Cd2SPo (I-42d)

The starting structure is a guess, made by putting other elements into another crystal's structure, with its cell estimated from like compounds, by learned potentials and a fit to DFT's volumes.

Method
Our DFT code relaxed the cell in HSE06, with our DFT code's soft PAW datasets, plane waves to 600 eV, Gaussian smearing of 0.02 eV. A copy was also relaxed with r2SCAN (our DFT code) and the machine-learned potential PET-MAD-S 1.6.

Computing times, on virtual CPUs of a shared AMD EPYC server
Method | k-points | One run
HSE06 (our DFT code) | 5×5×5 | 91 s on 8 CPUs
r2SCAN (our DFT code) | 5×5×5 | 93 s on 1 CPU
rSCAN (VASP) | 5×5×5 | not given
Hartree-Fock (VASP) | 3×3×3 | not given
PET-MAD-S 1.6 | n/a | under 1 s on 1 CPU
One run is the wall time to compute the 8-atom cell from scratch, at fixed geometry with those k-points, plus any analysis of its bands, orbitals and charges, which differs between methods.

The formation energy's elemental references include the S8 molecule. Spin-orbit coupling splits the 6p bands of Po by 2 eV or more, so the gaps, masses and densities of states of a method without it are rough.

Structure
The crystal is tetragonal (I-42d). Its primitive cell in extended XYZ format, in Å:
8
Lattice="-3.1652 3.1652 6.2484 3.1652 -3.1652 6.2484 3.1652 3.1652 -6.2484" pbc="T T T"
S 3.165 0 3.124
S 0 0 6.248
Cd 1.583 1.293 4.686
Cd 4.458 1.583 1.562
Cd 1.583 1.873 -1.562
Cd -1.293 1.583 7.81
Po 0 3.165 3.124
Po 0 0 0

Properties
Method | Band gap (eV) | Formation energy (eV/atom) | Volume per atom (Å³) | Bulk modulus (GPa)
HSE06 | 0.74 | −0.569 | 31.30 | n/a
r2SCAN | 0.43 | −0.563 | 31.22 | n/a
PET-MAD-S 1.6 | n/a | −0.565 | 31.06 | 46

Hartree-Fock typically makes a semiconductor's gap 5.9 eV too wide. Hartree-Fock in the program VASP disagrees on the band gap, giving 6.14 eV. All-electron PBEsol in the program FLEUR disagrees on the band gap, giving 0.00 eV.

Stability
At 0 K, HSE06 finds no imaginary vibration at the zone centre.